Relaxed surfaces of Li2ZnGeO4 (Pmn21)

Miller indices refer to the conventional cell with roughly a = 6.4 Å, b = 5.4 Å, c = 5.0 Å. A slab's termination, or an adsorbate's site, needn't be the most stable one. Unless it was free, the lattice is the bulk crystal's, which may come from another functional.

A (010) slab (4 Ge, 8 Li, 16 O and 4 Zn atoms), relaxed in PBEsol:
32
Lattice="5.034 0 0 0 6.2172 0 0 0 23.2068" pbc="T T F"
O 3.109 1.656 7.113
O 3.109 4.561 7.113
Li 4.974 1.562 7.206
Li 4.974 4.655 7.206
Zn 2.535 0 7.937
O 0.741 3.109 7.92
Ge 2.523 3.109 7.916
O 0.552 0 8.112
O 3.067 3.109 9.62
O 3.253 0 9.807
Ge 5.017 0 9.803
Zn 5.032 3.109 9.779
O 0.574 1.444 10.643
O 0.574 4.774 10.643
Li 2.536 1.564 10.685
Li 2.536 4.653 10.685
Li 0.019 1.544 12.522
Li 0.019 4.673 12.522
O 3.091 1.665 12.564
O 3.091 4.552 12.564
Zn 2.515 0 13.428
O 0.736 3.109 13.4
Ge 2.5 3.109 13.404
O 0.55 0 13.587
O 3.069 3.109 15.095
Ge 0.006 0 15.29
O 3.258 0 15.287
Zn 0.018 3.109 15.269
Li 2.457 1.547 16
Li 2.457 4.671 16
O 0.592 1.452 16.094
O 0.592 4.765 16.094

A (120) slab (10 Ge, 20 Li, 40 O and 10 Zn atoms), relaxed in PBEsol:
80
Lattice="5.034 0 0 0 13.5907 0 0 0 27.4527" pbc="T T F"
O 3.104 3.41 7.101
Li 4.969 3.627 7.131
O 0.561 5.399 7.384
Zn 2.412 5.111 7.556
O 3.105 0.743 8.294
Li 4.973 0.714 8.415
O 0.733 2.427 8.399
Ge 2.512 2.384 8.43
Ge 0.03 6.167 8.908
O 3.272 6.169 8.867
O 0.632 7.743 9.211
Li 2.469 7.852 9.275
O 3.113 11.338 9.687
Li 4.984 11.439 9.715
Zn 2.528 13.178 9.749
O 0.546 13.26 9.887
O 3.053 3.15 9.952
Zn 5.031 3.216 10.106
O 0.549 5.07 10.239
Li 2.531 5.017 10.387
Li 0.029 8.586 10.784
O 3.1 8.718 10.847
O 0.747 10.383 11.043
Ge 2.519 10.38 11.038
O 3.248 0.375 11.437
Ge 5.015 0.369 11.431
O 0.566 2.035 11.575
Li 2.531 2.172 11.584
Li 0.024 5.763 12.006
O 3.086 5.67 12.114
Zn 2.524 7.548 12.31
O 0.558 7.608 12.443
O 3.075 11.048 12.59
Zn 0.009 11.108 12.728
O 0.572 12.999 12.797
Li 2.536 12.901 12.899
Li 0.018 2.897 13.257
O 3.085 3.021 13.251
O 0.737 4.684 13.458
Ge 2.507 4.686 13.474
O 3.254 8.276 13.994
Ge 5.024 8.275 13.978
O 0.568 9.94 14.202
Li 2.535 10.064 14.196
Li 0.019 0.06 14.554
Zn 2.526 1.852 14.724
O 3.089 13.552 14.656
O 0.558 1.913 14.863
O 3.075 5.353 15.01
Zn 0.007 5.413 15.143
O 0.569 7.29 15.338
Li 2.541 7.197 15.447
Li 0.014 10.789 15.869
O 3.083 10.925 15.878
O 0.731 12.586 16.015
Ge 2.498 12.592 16.022
Ge 0.002 2.581 16.415
O 3.264 2.577 16.41
O 0.583 4.243 16.606
Li 2.546 4.375 16.669
Li 0.014 7.943 17.065
O 3.066 7.891 17.214
Zn 2.514 9.745 17.347
O 0.536 9.811 17.501
O 3.063 13.292 17.565
Li 2.467 1.521 17.738
Zn 0.011 13.373 17.704
O 0.596 1.623 17.766
Li 4.986 5.109 18.177
O 3.149 5.217 18.241
Ge 2.547 6.794 18.545
O 0.755 6.792 18.586
Ge 5.029 10.576 19.023
Li 2.456 12.247 19.037
O 3.25 10.534 19.054
O 0.588 12.218 19.159
Zn 4.929 7.85 19.897
O 3.078 7.562 20.069
Li 2.452 9.334 20.322
O 0.587 9.551 20.351
